Relaxed structures from a DFT study of a regular O atom near the interface of amorphous Al2O3 on amorphous InGa3Zn2O8

They can include metastable forms and reference structures, such as a clean host or a free molecule. Learned potentials proposed many of the starting structures, and made any amorphous part.

A reaction's end (Al52Ga30HIn10O158Zn20, charge +1), relaxed in r2SCAN:
271
Lattice="11 0 0 0 11 0 0 0 25.3497" pbc="T T T"
Ga 8.373 3.849 0.223
O 7.877 9.371 0.234
O 0.268 9.897 0.269
In 2.53 3.916 0.432
Zn 7.57 0.32 0.714
Zn 3.603 0.697 0.672
O 5.8 7.19 0.918
Ga 9.587 9.068 0.933
Ga 5.581 5.225 0.959
Ga 3.307 7.323 1.035
O 3.718 5.494 1.138
O 5.804 3.17 1.214
O 8.932 5.406 1.188
In 10.939 6.161 1.217
O 1.45 7.723 1.203
O 9.02 2.756 1.59
O 0.392 0.964 1.742
O 3.002 2.309 1.683
Zn 10.97 2.855 1.681
O 3.285 10.136 1.737
Zn 1.436 9.76 1.882
O 6.297 0.339 2.196
O 8.991 10.526 2.151
O 0.806 4.468 2.313
O 9.864 7.764 2.338
Ga 6.05 2.082 2.632
O 3.902 7.841 2.748
O 6.035 5.451 2.815
Zn 8.313 6.372 2.806
Ga 10.308 0.367 3.126
Ga 5.627 7.271 3.139
Zn 8.737 3.624 3.238
O 7.295 7.947 3.303
Ga 2.838 2.014 3.46
Ga 3.845 9.876 3.453
In 7.298 9.985 3.482
O 0.386 9.825 3.598
O 4.668 2.535 3.891
Zn 4.81 4.57 3.935
O 1.03 6.73 3.902
Ga 10.754 8.05 3.949
O 7.291 2.443 3.966
O 2.865 0.355 4.146
Ga 1.295 4.826 4.06
O 10.031 1.827 4.254
O 8.829 5.168 4.287
Zn 2.887 7.125 4.389
O 5.414 9.822 4.414
O 1.74 2.928 4.572
O 3.137 5.154 4.708
O 8.651 10.659 4.961
O 5.027 7.227 5.057
O 2.942 8.943 5.064
Zn 1.588 10.357 5.124
Ga 8.349 1.497 5.203
Ga 5.534 2.463 5.577
O 10.096 7.996 5.645
O 5.976 4.268 5.667
Zn 10.795 2.893 5.792
O 0.592 4.704 5.818
Ga 4.624 8.876 5.947
O 6.704 1.188 6.186
In 7.975 4.86 6.191
Zn 4.982 5.882 6.39
O 8.859 2.8 6.491
In 2.501 3.883 6.498
Zn 10.827 6.334 6.574
H 6.943 7.304 6.589
O 4.069 2.44 6.742
In 9.194 9.585 6.708
O 0.576 10.291 6.721
O 4.599 10.429 7.042
O 6.745 6.523 7.134
O 7.16 9.161 7.259
O 0.978 2.504 7.449
O 1.447 7.038 7.433
Ga 6.386 10.806 7.408
O 9.374 5.562 7.481
O 3.832 5.095 7.742
Zn 1.454 0.637 7.75
O 4.325 8.012 7.802
Ga 0.905 8.718 7.761
O 8.821 0.254 8.107
Ga 4.417 1.808 8.419
In 8.002 2.254 8.437
O 10.166 8.797 8.454
O 7.001 4.146 8.597
O 6.122 1.149 8.737
Zn 2.958 6.748 8.664
Ga 3.887 9.746 8.699
O 3.099 0.659 8.857
In 6.233 7.829 8.889
Ga 5.27 4.634 8.995
O 2.075 9.389 8.965
Ga 0.312 2.794 9.191
Zn 8.857 5.226 9.261
O 9.572 3.274 9.533
O 0.222 0.904 9.679
O 4.451 3.133 9.716
O 5.505 9.678 9.699
O 1.621 3.947 9.815
Ga 9.548 10.993 9.82
O 5.037 6.212 9.904
O 7.905 7.131 9.903
Ga 9.589 7.909 9.942
O 10.287 6.288 10.33
Zn 1.868 10.998 10.335
Zn 6.285 0.263 10.61
O 8.176 1.072 10.572
O 2.432 6.88 10.699
Ga 3.023 3.261 10.865
O 9.748 9.501 10.977
In 0.875 5.401 11.229
O 3.015 9.826 11.318
O 2.391 1.672 11.503
In 9.16 2.629 11.693
Ga 4.287 6.416 11.668
Zn 7.726 6.322 11.761
Ga 2.226 8.342 11.948
O 3.51 4.645 12.005
O 5.277 1.067 12.062
O 10.991 3.571 12.052
O 8.146 4.48 12.09
O 5.966 7.026 12.285
Zn 3.66 0.174 12.548
O 10.255 1.044 12.788
Ga 1.036 1.481 12.8
Ga 9.814 9.105 12.842
O 8.429 7.867 12.916
O 0.601 8.307 12.934
O 3.46 7.487 13.042
O 0.76 5.638 13.309
Ga 6.168 1.889 13.408
Ga 6.661 8.283 13.495
O 1.941 10.998 13.5
O 8.017 2.136 13.605
O 5.976 3.704 13.653
Al 0.173 4.066 13.841
Al 7.818 4.113 13.805
Zn 4.104 4.174 13.755
O 6.538 10.079 13.754
O 1.374 2.76 14.012
Al 0.739 7.078 14.267
O 9.714 10.024 14.427
Ga 9.431 0.946 14.572
O 9.533 4.051 14.552
O 7.49 5.635 14.751
Al 3.75 7.524 14.863
O 4.2 5.721 15.02
O 5.514 1.385 15.115
O 5.776 7.631 15.073
O 3.408 9.331 15.109
Al 2.033 10.476 15.156
O 2.092 6.851 15.319
O 10.338 7.296 15.274
Al 6.472 10.865 15.306
O 3.304 3.448 15.499
Al 5.882 5.805 15.614
Al 8.784 6.505 15.694
O 10.555 1.919 15.844
Al 1.511 2.52 15.798
O 0.833 4.302 15.818
O 8.072 0.386 15.895
Al 2.534 5.152 15.851
Al 9.977 9.002 15.937
O 2.331 0.964 16.038
O 0.704 9.66 16.037
O 8.301 8.226 16.081
Al 4.809 2.723 16.163
Al 9.854 3.586 16.354
O 5.855 4.143 16.465
O 5.777 9.818 16.515
Al 6.635 8.231 16.726
Al 4.112 9.379 16.754
O 8.157 2.887 16.934
O 9.04 5.201 16.901
O 4.104 7.658 17.007
O 6.735 6.391 17.161
Al 7.376 4.435 17.351
Al 8.046 1.228 17.463
O 2.644 5.306 17.598
O 4.383 1.97 17.661
O 2.955 10.213 17.659
O 1.623 2.59 17.753
Al 1.199 9.635 17.774
Al 2.759 1.045 17.912
Al 2.936 6.98 18.143
O 10.271 9.133 18.106
O 10.402 3.488 18.177
O 1.481 7.97 18.234
O 6.618 0.642 18.323
Al 1.288 4.346 18.364
O 9.446 0.831 18.474
Al 0.006 1.824 18.533
O 6.936 8.56 18.454
O 0.986 0.234 18.574
O 0.215 5.74 18.6
Al 7.338 6.854 18.92
Al 9.553 5.069 18.951
Al 10.839 7.451 18.957
O 7.598 4.794 19.073
O 9.084 6.878 19.074
Al 5.218 1.587 19.209
Al 9.54 10.262 19.344
Al 6.47 10.089 19.367
O 3.478 0.962 19.67
O 4.825 9.367 19.664
O 3.547 6.809 19.772
O 6.035 2.94 20.136
O 1.998 4.247 20.073
O 6.054 6.462 20.087
O 0.569 1.917 20.242
O 8.043 10.085 20.23
Al 1.09 0.164 20.47
Al 6.238 4.724 20.528
O 5.796 0.486 20.618
Al 4.997 7.845 20.647
O 2.213 9.752 20.601
O 9.87 4.705 20.674
O 0.273 7.513 20.679
Al 3.888 10.505 20.676
Al 3.033 5.513 20.831
O 10.538 10.341 20.764
Al 1.41 3.034 21.25
O 4.467 4.65 21.434
Al 6.647 1.839 21.483
Al 0.128 5.836 21.53
Al 1.821 8.155 21.536
O 6.328 8.576 21.659
O 1.879 6.254 21.93
O 3.686 8.155 21.913
Al 7.693 9.568 21.896
O 8.329 2.349 21.971
O 7.27 4.896 22.039
Al 8.957 4.22 22.147
O 1.108 0.416 22.269
O 2.79 2.45 22.257
O 0.51 3.984 22.392
O 4.019 10.918 22.495
Al 10.719 10.186 22.58
Al 4.219 3.409 22.68
O 9.191 9.061 22.71
O 9.866 6.034 22.766
O 7.19 0.09 22.863
O 5.71 2.474 22.853
Al 2.584 0.821 23.045
O 0.906 8.837 23.037
Al 8.525 1.351 23.453
Al 6.662 5.764 23.469
Al 9.325 7.477 23.537
Al 4.285 7.91 23.525
O 5.094 6.4 23.616
Al 5.471 10.781 23.551
O 10.036 0.482 23.864
O 9.334 3.767 23.94
Al 0.1 3.967 24.065
O 7.668 7.109 24.05
O 5.452 9.13 24.208
O 4.109 3.489 24.442
O 2.162 0.547 24.698
O 2.942 8.024 24.671
Al 5.768 2.596 24.773
O 6.71 4.557 24.834
Al 1.106 8.397 24.78
O 5.185 0.865 24.911
O 7.596 1.915 24.867
O 0.98 5.172 24.995
O 10.329 7.695 24.988
O 0.575 2.599 25.08
Al 6.674 8.178 25.096
Al 0.448 0.754 25.208

A reaction's end (Al52Ga30HIn10O158Zn20, charge +1), relaxed in r2SCAN:
271
Lattice="11 0 0 0 11 0 0 0 25.3497" pbc="T T T"
Ga 8.353 3.865 0.24
O 7.869 9.361 0.234
O 0.254 9.915 0.269
In 2.508 3.924 0.408
Zn 3.59 0.71 0.647
Zn 7.574 0.316 0.673
O 5.847 7.147 0.95
Ga 9.58 9.074 0.929
Ga 5.554 5.206 0.978
Ga 3.262 7.322 1.041
O 3.69 5.501 1.133
O 5.766 3.172 1.203
O 8.912 5.428 1.193
In 10.919 6.17 1.211
O 1.422 7.739 1.211
O 8.954 2.785 1.641
O 2.964 2.319 1.651
Zn 10.911 2.871 1.707
O 3.253 10.145 1.701
O 0.359 0.979 1.784
Zn 1.399 9.816 1.891
O 6.29 0.334 2.126
O 8.994 10.546 2.129
O 0.75 4.489 2.333
O 9.847 7.774 2.339
Ga 6.024 2.06 2.593
O 3.911 7.851 2.73
Zn 8.308 6.381 2.812
O 5.956 5.404 2.862
Ga 5.63 7.244 3.122
Ga 10.265 0.377 3.185
Zn 8.649 3.589 3.322
O 7.283 7.957 3.284
Ga 2.763 2.02 3.418
Ga 3.828 9.896 3.407
In 7.313 9.997 3.423
O 0.371 9.835 3.611
O 4.616 2.492 3.848
O 1.017 6.754 3.902
Ga 10.737 8.068 3.945
O 7.203 2.352 4.005
Zn 4.722 4.535 3.978
O 2.825 0.368 4.115
Ga 1.254 4.854 4.075
O 9.963 1.873 4.29
O 8.655 5.165 4.339
Zn 2.864 7.18 4.349
O 5.423 9.952 4.324
O 1.733 2.977 4.556
O 3.104 5.221 4.738
O 8.696 10.65 4.91
O 3.019 8.976 5.031
O 5.121 7.289 5.064
Zn 1.609 10.334 5.135
Ga 8.3 1.47 5.273
Ga 5.444 2.131 5.492
O 10.051 7.957 5.622
O 5.941 4.021 5.692
Zn 10.683 2.925 5.848
O 0.492 4.709 5.814
Ga 4.788 8.998 5.853
O 6.693 1.033 6.219
In 7.834 5.009 6.259
O 8.754 2.842 6.541
In 2.425 3.858 6.504
H 5.413 4.279 6.462
Zn 4.504 6.334 6.558
Zn 10.751 6.321 6.618
O 4.054 2.426 6.703
In 9.06 9.473 6.655
O 0.544 10.287 6.688
O 4.618 10.462 7.004
O 7.017 9.037 7.102
O 0.944 2.476 7.427
O 9.182 5.784 7.543
O 6.207 5.937 7.523
O 1.351 7.046 7.472
Ga 6.412 10.729 7.624
Zn 1.461 0.601 7.736
O 3.615 5.095 7.723
O 4.229 8.005 7.774
Ga 0.845 8.741 7.758
O 8.614 0.124 8.107
Ga 4.407 1.895 8.426
In 8.001 2.232 8.51
O 10.098 8.844 8.456
Ga 3.857 9.766 8.607
In 6.193 7.761 8.747
O 3.112 0.7 8.838
O 6.095 1.231 8.768
Zn 2.808 6.692 8.796
Ga 5.403 4.811 8.94
O 2.047 9.457 8.907
O 7.105 4.039 9.062
Ga 0.35 2.736 9.202
Zn 8.774 5.133 9.308
O 9.634 3.22 9.539
O 5.59 9.76 9.477
O 0.208 0.834 9.618
O 4.436 3.292 9.62
O 1.584 3.959 9.822
Ga 9.538 10.906 9.773
O 4.853 6.293 9.945
O 7.788 7.267 9.942
Ga 9.509 7.895 9.917
Zn 1.895 0.007 10.326
O 10.081 6.235 10.391
Zn 6.285 0.288 10.6
O 8.206 1.023 10.561
O 2.117 6.901 10.662
Ga 3.049 3.331 10.821
O 9.776 9.465 10.978
In 0.735 5.378 11.23
O 3.028 9.793 11.288
O 2.404 1.716 11.454
In 9.16 2.591 11.695
Zn 7.843 6.311 11.753
Ga 4.427 6.358 11.763
Ga 2.206 8.303 11.906
O 3.537 4.654 12.03
O 5.286 1.045 12.062
O -0.001 3.521 12.083
O 8.198 4.458 12.124
O 6.074 6.922 12.379
Zn 3.657 0.16 12.518
O 10.278 1.024 12.794
Ga 1.049 1.531 12.765
Ga 9.853 9.115 12.845
O 8.499 7.845 12.949
O 3.501 7.473 12.976
O 0.632 8.335 12.984
O 0.666 5.646 13.314
Ga 6.179 1.872 13.409
O 1.954 0.033 13.468
Ga 6.739 8.248 13.531
O 8.027 2.105 13.608
O 5.989 3.684 13.661
Zn 4.103 4.124 13.768
Al 7.83 4.098 13.821
O 6.57 10.047 13.757
Al 0.171 4.058 13.876
O 1.391 2.765 14.024
Al 0.72 7.077 14.282
O 9.715 10.018 14.441
Ga 9.448 0.932 14.576
O 9.532 4.016 14.586
O 7.506 5.617 14.776
Al 3.762 7.511 14.816
O 4.213 5.708 15.001
O 5.523 1.365 15.113
O 5.778 7.62 15.078
O 3.4 9.315 15.077
Al 2.028 10.475 15.117
O 2.112 6.832 15.276
O 10.35 7.289 15.333
Al 6.489 10.847 15.301
O 3.318 3.436 15.51
Al 5.888 5.794 15.613
Al 8.788 6.499 15.722
Al 1.521 2.509 15.804
O 0.848 4.299 15.825
Al 2.55 5.146 15.847
O 8.079 0.376 15.905
O 10.566 1.906 15.865
O 2.337 0.947 16.031
Al 9.975 9.001 15.958
O 0.713 9.659 16.024
O 8.287 8.221 16.078
Al 4.823 2.705 16.164
Al 9.845 3.564 16.373
O 5.856 4.132 16.471
O 5.772 9.813 16.508
Al 6.62 8.222 16.73
Al 4.105 9.37 16.72
O 9.04 5.189 16.925
O 8.152 2.878 16.955
O 4.109 7.656 17.005
O 6.732 6.382 17.17
Al 7.37 4.43 17.363
Al 8.045 1.215 17.47
O 2.648 5.308 17.596
O 4.388 1.956 17.659
O 2.969 10.201 17.657
O 1.633 2.58 17.75
Al 1.212 9.633 17.755
Al 2.766 1.031 17.905
Al 2.941 6.983 18.142
O 10.264 9.131 18.086
O 10.411 3.48 18.182
O 1.48 7.967 18.223
O 6.616 0.634 18.33
Al 1.287 4.341 18.353
O 9.445 0.821 18.48
Al 0.011 1.811 18.523
O 6.93 8.557 18.454
O 0.992 0.223 18.567
O 0.215 5.737 18.599
Al 9.551 5.07 18.945
Al 7.335 6.854 18.923
Al 10.841 7.449 18.946
O 7.592 4.797 19.084
O 9.083 6.881 19.071
Al 5.215 1.582 19.21
Al 9.533 10.249 19.34
Al 6.466 10.085 19.366
O 3.478 0.956 19.669
O 4.829 9.365 19.685
O 3.54 6.812 19.775
O 6.025 2.945 20.131
O 1.987 4.243 20.071
O 6.053 6.47 20.097
O 0.567 1.906 20.234
O 8.037 10.071 20.234
Al 1.086 0.155 20.463
Al 6.233 4.73 20.528
O 5.796 0.491 20.626
O 2.213 9.746 20.604
O 9.863 4.71 20.671
O 0.27 7.517 20.67
Al 4.992 7.844 20.662
Al 3.883 10.504 20.68
Al 3.021 5.511 20.825
O 10.534 10.33 20.757
Al 1.393 3.03 21.246
O 4.459 4.658 21.432
Al 6.639 1.852 21.478
Al 0.117 5.842 21.519
Al 1.816 8.152 21.537
O 6.314 8.574 21.694
O 1.865 6.246 21.928
O 3.676 8.143 21.925
Al 7.683 9.566 21.903
O 8.322 2.353 21.971
O 7.261 4.899 22.042
Al 8.952 4.227 22.148
O 2.78 2.449 22.249
O 1.097 0.414 22.262
O 0.485 3.963 22.396
O 4.007 10.911 22.5
Al 10.712 10.188 22.576
Al 4.206 3.412 22.669
O 9.186 9.063 22.712
O 5.704 2.49 22.846
O 9.865 6.039 22.763
O 7.183 0.084 22.876
Al 2.57 0.822 23.04
O 0.899 8.84 23.038
Al 8.512 1.352 23.448
Al 6.653 5.758 23.477
Al 9.318 7.479 23.534
Al 4.275 7.909 23.537
O 5.09 6.404 23.644
Al 5.462 10.767 23.553
O 10.024 0.489 23.864
O 9.308 3.791 23.952
Al 0.073 3.974 24.069
O 7.666 7.1 24.051
O 5.437 9.123 24.24
O 4.092 3.498 24.429
O 2.131 0.578 24.694
O 2.925 8.024 24.677
Al 5.758 2.608 24.756
O 6.692 4.548 24.839
Al 1.094 8.411 24.783
O 5.167 0.879 24.889
O 7.59 1.924 24.863
O 0.963 5.179 24.99
O 10.322 7.705 24.987
O 0.52 2.613 25.11
Al 6.67 8.156 25.107
Al 0.42 0.772 25.221

A reaction's end (Al52Ga30HIn10O158Zn20, charge +1), relaxed in HSE06:
271
Lattice="11 0 0 0 11 0 0 0 25.3497" pbc="T T T"
Ga 8.381 3.882 0.211
O 7.876 9.355 0.229
O 0.27 9.893 0.264
In 2.55 3.909 0.399
Zn 7.534 0.293 0.689
Zn 3.594 0.699 0.662
Ga 5.578 5.235 0.938
O 5.761 7.192 0.857
Ga 9.588 9.065 0.926
Ga 3.342 7.32 1.003
O 3.717 5.486 1.102
O 5.809 3.169 1.201
O 8.941 5.438 1.159
In 10.949 6.165 1.2
O 1.47 7.712 1.175
O 9.028 2.799 1.573
Zn 10.981 2.871 1.641
O 0.379 0.975 1.715
O 2.99 2.323 1.677
O 3.281 10.157 1.757
Zn 1.442 9.732 1.867
O 6.31 0.347 2.204
O 8.993 10.515 2.151
O 0.768 4.49 2.329
O 9.884 7.769 2.332
Ga 6.066 2.09 2.623
O 3.91 7.84 2.722
O 6.018 5.473 2.789
Zn 8.321 6.387 2.786
Ga 10.313 0.376 3.097
Zn 8.736 3.624 3.237
Ga 5.62 7.282 3.151
O 7.283 7.965 3.243
Ga 2.848 2.027 3.456
Ga 3.852 9.905 3.461
In 7.306 9.989 3.475
O 0.388 9.836 3.586
O 4.681 2.544 3.881
Zn 4.817 4.577 3.925
O 1.03 6.747 3.917
Ga 10.755 8.065 3.948
O 7.3 2.442 3.96
Ga 1.296 4.843 4.058
O 2.876 0.378 4.16
O 10.032 1.806 4.26
O 8.801 5.179 4.275
Zn 2.892 7.136 4.351
O 5.425 9.809 4.4
O 1.756 2.948 4.565
O 3.141 5.166 4.699
O 2.959 8.952 5.038
O 8.615 10.655 4.983
O 5.036 7.231 5.05
Zn 1.591 10.35 5.11
Ga 8.346 1.496 5.203
Ga 5.531 2.474 5.574
O 10.091 8.019 5.64
O 5.979 4.276 5.657
Zn 10.79 2.905 5.799
O 0.601 4.71 5.814
Ga 4.628 8.876 5.934
O 6.696 1.204 6.186
In 7.969 4.866 6.171
Zn 4.985 5.889 6.392
O 8.849 2.806 6.484
In 2.505 3.888 6.479
Zn 10.828 6.345 6.573
H 6.945 7.313 6.617
O 4.075 2.458 6.744
In 9.186 9.588 6.715
O 0.605 10.294 6.728
O 4.611 10.423 7.028
O 6.739 6.528 7.144
O 7.166 9.171 7.281
Ga 6.389 10.815 7.398
O 0.982 2.528 7.459
O 9.357 5.565 7.454
O 1.423 7.056 7.465
O 3.826 5.095 7.735
Zn 1.441 0.658 7.762
O 4.328 8.015 7.79
Ga 0.902 8.739 7.788
O 8.826 0.268 8.113
Ga 4.417 1.815 8.417
In 8.003 2.262 8.437
O 10.158 8.814 8.46
O 6.981 4.134 8.61
O 6.122 1.152 8.732
Zn 2.952 6.753 8.667
Ga 3.893 9.75 8.677
O 3.108 0.657 8.842
In 6.218 7.835 8.896
Ga 5.255 4.637 9.003
O 2.094 9.386 8.979
Ga 0.309 2.8 9.201
Zn 8.854 5.233 9.237
O 9.569 3.275 9.53
O 0.23 0.908 9.671
O 4.422 3.138 9.71
O 5.493 9.68 9.694
Ga 9.552 0.007 9.825
O 1.599 3.948 9.858
O 5.017 6.218 9.904
O 7.888 7.14 9.904
Ga 9.566 7.922 9.942
Zn 1.898 0.007 10.339
O 10.269 6.303 10.324
Zn 6.282 0.274 10.609
O 8.188 1.084 10.578
O 2.415 6.865 10.729
Ga 3.013 3.264 10.885
O 9.733 9.506 10.982
In 0.832 5.41 11.24
O 2.989 9.817 11.357
O 2.384 1.672 11.522
In 9.155 2.634 11.709
Ga 4.274 6.408 11.68
Zn 7.709 6.321 11.771
O 3.545 4.631 12.016
Ga 2.221 8.325 11.974
O 5.291 1.054 12.088
O 10.96 3.594 12.065
O 8.13 4.474 12.11
O 5.95 7.029 12.294
Zn 3.674 0.148 12.574
O 10.268 1.06 12.806
Ga 1.051 1.461 12.838
Ga 9.805 9.091 12.847
O 8.411 7.873 12.917
O 0.588 8.291 12.945
O 3.454 7.473 13.065
O 0.756 5.632 13.318
Ga 6.178 1.875 13.435
Ga 6.648 8.275 13.511
O 1.958 10.999 13.543
O 8.024 2.126 13.613
O 5.988 3.684 13.69
Al 0.162 4.062 13.847
Al 7.817 4.107 13.824
Zn 4.124 4.178 13.774
O 6.522 10.067 13.785
O 1.367 2.767 14.022
Al 0.733 7.065 14.28
O 9.71 10.021 14.424
Ga 9.43 0.948 14.578
O 9.529 4.05 14.57
O 7.49 5.627 14.773
Al 3.743 7.511 14.888
O 4.201 5.715 15.043
O 5.516 1.376 15.136
O 5.78 7.62 15.092
O 3.409 9.318 15.13
Al 2.041 10.469 15.195
O 2.086 6.833 15.329
O 10.326 7.289 15.275
Al 6.469 10.854 15.333
O 3.306 3.443 15.508
Al 5.883 5.8 15.635
Al 8.776 6.499 15.719
O 10.551 1.92 15.849
Al 1.502 2.521 15.809
O 0.832 4.295 15.836
O 8.071 0.384 15.902
Al 2.533 5.138 15.864
Al 9.976 8.995 15.923
O 0.694 9.652 16.048
O 2.323 0.969 16.055
O 8.306 8.224 16.099
Al 4.809 2.719 16.179
Al 9.856 3.58 16.366
O 5.856 4.138 16.487
O 5.775 9.803 16.537
Al 6.64 8.222 16.741
Al 4.112 9.361 16.775
O 8.161 2.883 16.948
O 9.043 5.194 16.916
O 4.093 7.641 17.011
O 6.746 6.385 17.17
Al 7.382 4.429 17.36
Al 8.049 1.223 17.471
O 2.636 5.297 17.608
O 2.937 10.207 17.646
O 4.382 1.961 17.671
O 1.62 2.585 17.763
Al 1.185 9.626 17.787
Al 2.756 1.04 17.918
Al 2.924 6.969 18.147
O 10.28 9.127 18.129
O 10.407 3.486 18.186
O 1.478 7.962 18.244
O 6.623 0.633 18.33
Al 1.279 4.34 18.367
O 9.454 0.831 18.473
Al 0.011 1.822 18.538
O 6.93 8.541 18.47
O 0.984 0.23 18.582
O 0.213 5.737 18.612
Al 7.34 6.84 18.932
Al 9.554 5.068 18.956
Al 10.836 7.447 18.969
O 7.598 4.79 19.08
O 9.084 6.869 19.081
Al 5.221 1.569 19.212
Al 9.552 10.268 19.345
Al 6.47 10.075 19.383
O 4.812 9.366 19.639
O 3.482 0.946 19.669
O 3.555 6.798 19.766
O 6.04 2.925 20.138
O 1.998 4.247 20.074
O 6.056 6.45 20.097
O 0.576 1.913 20.244
O 8.055 10.092 20.22
Al 1.089 0.163 20.472
Al 6.237 4.71 20.53
O 5.801 0.474 20.618
Al 4.998 7.844 20.625
O 2.204 9.747 20.599
O 9.87 4.701 20.678
O 0.271 7.505 20.686
Al 3.879 10.486 20.67
Al 3.039 5.507 20.827
O 10.537 10.346 20.769
Al 1.417 3.033 21.246
O 4.467 4.631 21.425
Al 6.657 1.825 21.478
Al 0.135 5.827 21.528
Al 1.819 8.15 21.53
O 6.33 8.605 21.609
O 1.887 6.256 21.921
O 3.689 8.168 21.89
Al 7.701 9.575 21.882
O 8.334 2.348 21.967
O 7.271 4.886 22.037
Al 8.957 4.216 22.143
O 1.106 0.412 22.268
O 2.79 2.444 22.254
O 0.522 3.99 22.384
O 4.016 10.919 22.483
Al 10.72 10.184 22.578
Al 4.23 3.387 22.664
O 9.192 9.059 22.702
O 7.199 0.095 22.848
O 5.715 2.45 22.848
O 9.876 6.027 22.767
Al 2.582 0.815 23.035
O 0.905 8.834 23.032
Al 8.53 1.358 23.449
Al 6.663 5.767 23.454
Al 9.335 7.477 23.525
Al 4.293 7.924 23.498
Al 5.476 10.794 23.524
O 5.103 6.416 23.566
O 10.035 0.479 23.857
O 9.338 3.76 23.93
O 7.673 7.112 24.024
Al 0.103 3.964 24.051
O 5.467 9.139 24.17
O 4.123 3.477 24.424
O 2.163 0.541 24.686
O 2.957 8.036 24.652
Al 5.778 2.584 24.766
O 6.714 4.57 24.827
Al 1.114 8.398 24.77
O 5.191 0.854 24.905
O 7.596 1.906 24.86
O 0.984 5.146 25.001
O 10.336 7.698 24.978
O 0.584 2.592 25.053
Al 6.671 8.175 25.064
Al 0.449 0.75 25.192
